Relaxed structures: AgP2F12

Sheets with different numbers of (001) layers were taken from layered AgP2F12, stacked as in the bulk. Indices refer to the conventional cell of the ordered crystal (P-1). Each sheet stands free in vacuum, and its atoms and in-plane lattice relaxed.

AgP2F12 (P-1), relaxed in rVV10 (our DFT code):
{"group": "P-1", "cell": {"a": 4.993, "b": 5.13, "c": 8.335, "alpha": 74.64, "beta": 87.21, "gamma": 65.93}, "sites": [["Ag", "1a", 0, 0, 0], ["F", "2i", 0.0973, 0.2903, 0.259], ["F", "2i", 0.1982, 0.3042, 0.6436], ["F", "2i", 0.2354, 0.2818, 0.9303], ["F", "2i", 0.2781, 0.7458, 0.5704], ["F", "2i", 0.312, 0.7184, 0.8582], ["F", "2i", 0.3972, 0.6768, 0.2401], ["P", "2i", 0.2478, 0.5201, 0.733]]}

AgP2F12 (P-1), relaxed in vdW-DF-cx (SIESTA):
{"group": "P-1", "cell": {"a": 4.978, "b": 5.02, "c": 8.273, "alpha": 74.02, "beta": 82.6, "gamma": 67.89}, "sites": [["Ag", "1a", 0, 0, 0], ["F", "2i", 0.0776, 0.5006, 0.7481], ["F", "2i", 0.1982, 0.996, 0.354], ["F", "2i", 0.2401, 0.2353, 0.0651], ["F", "2i", 0.3055, 0.3695, 0.4317], ["F", "2i", 0.3383, 0.6032, 0.1406], ["F", "2i", 0.3869, 0.8899, 0.7556], ["P", "2i", 0.2635, 0.2924, 0.2647]]}

A sheet of AgP2F12 (P-1), 1 layer, relaxed in r2SCAN+D3(BJ) (our DFT code):
15
Lattice="4.9607 0.0007 0 -2.0792 4.6288 0 0 0 19.8913" pbc="T T F"
F 0.653 2.103 6.58
F -0.624 3.973 7.128
F 3.771 1.903 7.931
P 0.109 2.801 7.854
F 1.453 3.656 8.049
F 0.879 1.627 8.853
F -0.368 3.484 9.384
Ag 0 0 9.946
F 3.25 1.145 10.508
F 2.002 3.002 11.039
F 1.428 0.974 11.842
P 2.773 1.829 12.037
F -0.89 2.727 11.961
F 3.506 0.657 12.764
F 2.228 2.526 13.312

A sheet of AgP2F12 (P-1), 1 layer, relaxed in rVV10 (our DFT code):
15
Lattice="4.965 -0.0585 0 -2.1363 4.701 0 0 0 19.8913" pbc="T T F"
F 0.595 2.107 6.488
F -0.685 4.026 7.044
P 0.062 2.836 7.781
F 3.707 1.873 7.895
F 1.438 3.699 7.955
F 0.867 1.648 8.808
F -0.393 3.551 9.354
Ag 0 0 9.946
F 3.222 1.092 10.537
F 1.962 2.995 11.083
F 1.391 0.944 11.936
F -0.878 2.769 11.996
P 2.767 1.806 12.111
F 3.513 0.616 12.847
F 2.234 2.535 13.403

A sheet of AgP2F12 (P-1), 1 layer, relaxed in vdW-DF-cx (SIESTA):
15
Lattice="4.9348 -0.0131 0 -2.0814 4.6377 0 0 0 19.8913" pbc="T T F"
F 0.617 2.053 6.496
F -0.692 3.964 7.088
P 0.099 2.778 7.814
F 1.478 3.667 7.943
F 3.722 1.827 7.953
F 0.956 1.601 8.816
F -0.318 3.476 9.39
Ag 0 0 9.946
F 3.171 1.149 10.501
F 1.897 3.023 11.075
F 1.376 0.958 11.948
F -0.868 2.798 11.938
P 2.754 1.846 12.077
F 3.545 0.661 12.804
F 2.237 2.572 13.395

A sheet of AgP2F12 (P-1), 2 layers, relaxed in r2SCAN+D3(BJ) (our DFT code):
30
Lattice="4.9751 0.0206 0 -2.0669 4.6238 0 0 0 27.9095" pbc="T T F"
F 0.666 2.074 6.643
F -0.617 3.936 7.202
P 0.121 2.762 7.922
F 3.8 1.881 7.993
F 1.462 3.621 8.119
F 0.893 1.587 8.913
F -0.358 3.437 9.455
Ag 2.908 4.606 10.003
F 3.266 1.13 10.558
F 2.019 2.985 11.095
F 1.428 0.952 11.867
F -0.9 2.671 12.041
P 2.774 1.798 12.088
F 3.491 0.613 12.81
F 2.214 2.484 13.363
F -0.985 4.574 14.546
F -0.195 1.821 15.099
P 0.522 0.636 15.822
F 2.129 4.387 15.869
F 1.868 1.482 16.043
F -0.79 4.073 16.814
F 0.029 1.304 17.351
Ag 3.296 2.473 17.907
F 1.587 3.621 18.454
F 2.403 0.847 18.996
F -0.233 3.437 19.79
F 4.471 0.574 19.916
P 1.108 4.296 19.988
F 1.846 3.122 20.708
F 2.63 0.36 21.267

A sheet of AgP2F12 (P-1), 2 layers, relaxed in rVV10 (our DFT code):
30
Lattice="4.9796 -0.0284 0 -2.1146 4.6914 0 0 0 27.9095" pbc="T T F"
F 0.619 2.088 6.475
F -0.671 3.996 7.046
P 0.083 2.804 7.773
F 3.745 1.864 7.879
F 1.454 3.673 7.954
F 0.889 1.613 8.791
F -0.377 3.504 9.352
Ag 2.861 4.634 9.925
F 3.236 1.101 10.506
F 1.973 2.997 11.063
F 1.384 0.936 11.872
F -0.895 2.723 12.004
P 2.761 1.792 12.08
F 3.49 0.586 12.81
F 2.206 2.503 13.375
F -1.045 4.614 14.535
F -0.215 1.841 15.1
P 0.515 0.635 15.83
F 2.056 4.395 15.906
F 1.891 1.49 16.037
F -0.813 4.121 16.847
F 0.039 1.325 17.404
Ag 3.279 2.456 17.985
F 1.538 3.614 18.557
F 2.386 0.814 19.119
F 4.51 0.534 20.03
F -0.293 3.445 19.956
P 1.078 4.314 20.136
F 1.831 3.122 20.863
F 2.656 0.338 21.435

A sheet of AgP2F12 (P-1), 2 layers, relaxed in vdW-DF-cx (SIESTA):
30
Lattice="4.9648 0.061 0 -2.025 4.6167 0 0 0 27.9095" pbc="T T F"
F 0.69 2.056 6.542
F -0.656 3.93 7.168
P 0.154 2.743 7.873
F 3.816 1.844 7.981
F 1.514 3.656 8.026
F 1.011 1.565 8.856
F -0.288 3.404 9.464
Ag 2.931 4.649 9.976
F 3.214 1.217 10.517
F 1.918 3.067 11.103
F 1.374 0.979 11.901
F -0.907 2.755 12.033
P 2.744 1.871 12.098
F 3.513 0.667 12.817
F 2.174 2.56 13.416
F -0.89 4.523 14.494
F -0.205 1.799 15.093
P 0.565 0.595 15.812
F 2.191 4.327 15.877
F 1.935 1.488 16.009
F -0.635 4.016 16.806
F 0.095 1.249 17.392
Ag 3.318 2.495 17.934
F 1.572 3.679 18.446
F 2.298 0.901 19.053
F 4.458 0.683 19.929
F -0.23 3.426 19.883
P 1.13 4.34 20.037
F 1.94 3.153 20.741
F 2.619 0.411 21.367
